Relaxed structures: I41/amd Sn(101) on P63/mmc Tl(10-10)

6 cells of Sn(101) on 6 of Tl(10-10), with [3-1-3] along [1-210]; the film is strained by +1.3% and −1.5% in the plane and +0.3% along its normal. The learned potential PET-MAD placed the film on the substrate, for up to three pairs of terminations. DFT then relaxed up to 6 Å on each side of the interface, with the rest of the substrate held and the rest of the film rigid, and the same atoms of each slab alone.

The interface (Sn60Tl48), relaxed in r2SCAN+rVV10:
108
Lattice="-10.4966 0 0 -3.4989 -11.0657 0 0 0 38.4" pbc="T T F"
Tl -12.258 -6.913 7.223
Tl -8.76 -6.913 7.223
Tl -5.261 -6.913 7.223
Tl -8.76 -1.381 7.223
Tl -5.261 -1.381 7.223
Tl -1.762 -1.381 7.223
Tl -10.518 -9.68 8.164
Tl -7.019 -9.68 8.164
Tl -3.52 -9.68 8.164
Tl -10.518 -4.147 8.164
Tl -7.019 -4.147 8.164
Tl -3.52 -4.147 8.164
Tl -10.506 -6.915 10.237
Tl -7.007 -6.915 10.237
Tl -3.508 -6.915 10.237
Tl -10.506 -1.382 10.237
Tl -7.007 -1.382 10.237
Tl -3.508 -1.382 10.237
Tl -12.26 -9.679 11.191
Tl -8.761 -9.679 11.191
Tl -5.262 -9.679 11.191
Tl -8.761 -4.146 11.191
Tl -5.262 -4.146 11.191
Tl -1.763 -4.146 11.191
Tl -12.187 -6.927 13.287
Tl -8.715 -6.863 13.315
Tl -5.182 -6.92 13.276
Tl -8.724 -1.392 13.3
Tl -1.718 -1.43 13.329
Tl -5.207 -1.349 13.3
Tl -3.499 -9.737 14.078
Tl -10.424 -9.63 14.138
Tl -6.917 -4.095 14.119
Tl -6.963 -9.697 14.161
Tl -10.507 -4.183 14.233
Tl -3.466 -4.152 14.223
Tl -6.994 -6.947 16.269
Tl -3.317 -6.862 16.34
Tl -6.993 -1.431 16.428
Tl -10.492 -1.374 16.529
Tl -3.45 -1.417 16.494
Tl -10.401 -6.96 16.724
Tl -12.27 -9.713 16.801
Tl -8.623 -4.178 16.954
Tl -8.712 -9.811 17.107
Tl -5.177 -9.489 17.078
Tl -5.227 -4.305 17.254
Tl -1.692 -4.11 17.35
Sn -7.73 -7.602 19.376
Sn -5.985 -2.072 19.438
Sn -3.607 -5.966 19.539
Sn -1.838 -0.439 19.494
Sn -11.629 -9.582 19.712
Sn -9.958 -3.996 19.717
Sn -11.258 -6.665 20.014
Sn -9.51 -1.118 20.052
Sn -8.84 -10.32 20.247
Sn -5.009 -8.556 20.202
Sn -7.135 -4.78 20.196
Sn -3.228 -3.03 20.15
Sn -13.286 -9.092 22.202
Sn -9.188 -7.284 22.163
Sn -7.43 -1.754 22.204
Sn -6.741 -10.977 22.273
Sn -5.041 -5.441 22.268
Sn -11.568 -3.562 22.252
Sn -2.178 -6.256 22.87
Sn -8.68 -4.41 22.937
Sn -4.579 -2.542 22.932
Sn -0.393 -0.717 22.868
Sn -10.412 -9.938 22.955
Sn -6.343 -8.074 22.953
Sn -8.283 -10.514 25.04
Sn -4.201 -8.669 25.04
Sn -10.616 -6.825 25.04
Sn -6.534 -4.981 25.04
Sn -2.452 -3.137 25.04
Sn -8.866 -1.292 25.04
Sn -11.867 -9.473 25.759
Sn -7.785 -7.629 25.759
Sn -3.703 -5.785 25.759
Sn -10.117 -3.94 25.759
Sn -6.035 -2.096 25.759
Sn -1.953 -0.252 25.759
Sn -9.744 -10.113 27.859
Sn -5.662 -8.269 27.859
Sn -12.076 -6.425 27.859
Sn -7.994 -4.58 27.859
Sn -3.912 -2.736 27.859
Sn -10.327 -0.892 27.859
Sn -6.909 -10.918 28.566
Sn -13.323 -9.074 28.566
Sn -9.241 -7.229 28.566
Sn -5.159 -5.385 28.566
Sn -11.574 -3.541 28.566
Sn -7.492 -1.697 28.566
Sn -11.119 -9.728 30.588
Sn -7.037 -7.883 30.588
Sn -2.955 -6.039 30.588
Sn -9.37 -4.195 30.588
Sn -5.288 -2.351 30.588
Sn -1.206 -0.506 30.588
Sn -8.336 -10.517 31.24
Sn -4.254 -8.672 31.24
Sn -10.669 -6.828 31.24
Sn -6.587 -4.984 31.24
Sn -2.505 -3.14 31.24
Sn -8.919 -1.295 31.24

The strained slab of I41/amd Sn(101) alone (Sn60), relaxed in r2SCAN+rVV10:
60
Lattice="-10.4966 0 0 -3.4989 -11.0657 0 0 0 25.6" pbc="T T F"
Sn -7.589 -7.792 7.136
Sn -9.916 -4.107 7.146
Sn -11.642 -9.649 7.173
Sn -3.494 -5.96 7.156
Sn -5.808 -2.273 7.177
Sn -1.739 -0.417 7.161
Sn -8.849 -10.449 7.515
Sn -4.796 -8.596 7.533
Sn -11.194 -6.758 7.517
Sn -7.12 -4.909 7.523
Sn -3.011 -3.072 7.508
Sn -9.441 -1.223 7.521
Sn -6.9 -11.012 9.693
Sn -13.319 -9.167 9.692
Sn -9.227 -7.326 9.68
Sn -5.152 -5.48 9.687
Sn -11.561 -3.636 9.689
Sn -7.489 -1.789 9.698
Sn -4.561 -2.628 10.246
Sn -10.392 -10.001 10.251
Sn -6.313 -8.158 10.258
Sn -2.229 -6.314 10.251
Sn -8.646 -4.473 10.254
Sn -0.481 -0.783 10.251
Sn -8.288 -10.586 12.451
Sn -4.206 -8.741 12.451
Sn -10.621 -6.897 12.451
Sn -6.539 -5.053 12.451
Sn -2.457 -3.208 12.451
Sn -8.872 -1.364 12.451
Sn -11.872 -9.545 13.17
Sn -7.79 -7.701 13.17
Sn -3.708 -5.856 13.17
Sn -10.123 -4.012 13.17
Sn -6.04 -2.168 13.17
Sn -1.959 -0.323 13.17
Sn -9.749 -10.185 15.271
Sn -5.667 -8.341 15.271
Sn -12.081 -6.496 15.271
Sn -7.999 -4.652 15.271
Sn -3.917 -2.808 15.271
Sn -10.332 -0.964 15.271
Sn -6.914 -10.99 15.978
Sn -13.329 -9.146 15.978
Sn -9.247 -7.301 15.978
Sn -5.165 -5.457 15.978
Sn -11.579 -3.613 15.978
Sn -7.497 -1.768 15.978
Sn -11.124 -9.8 18
Sn -7.042 -7.955 18
Sn -2.96 -6.111 18
Sn -9.375 -4.267 18
Sn -5.293 -2.422 18
Sn -1.211 -0.578 18
Sn -8.341 -10.589 18.652
Sn -4.259 -8.744 18.652
Sn -10.674 -6.9 18.652
Sn -6.592 -5.056 18.652
Sn -2.51 -3.211 18.652
Sn -8.924 -1.367 18.652
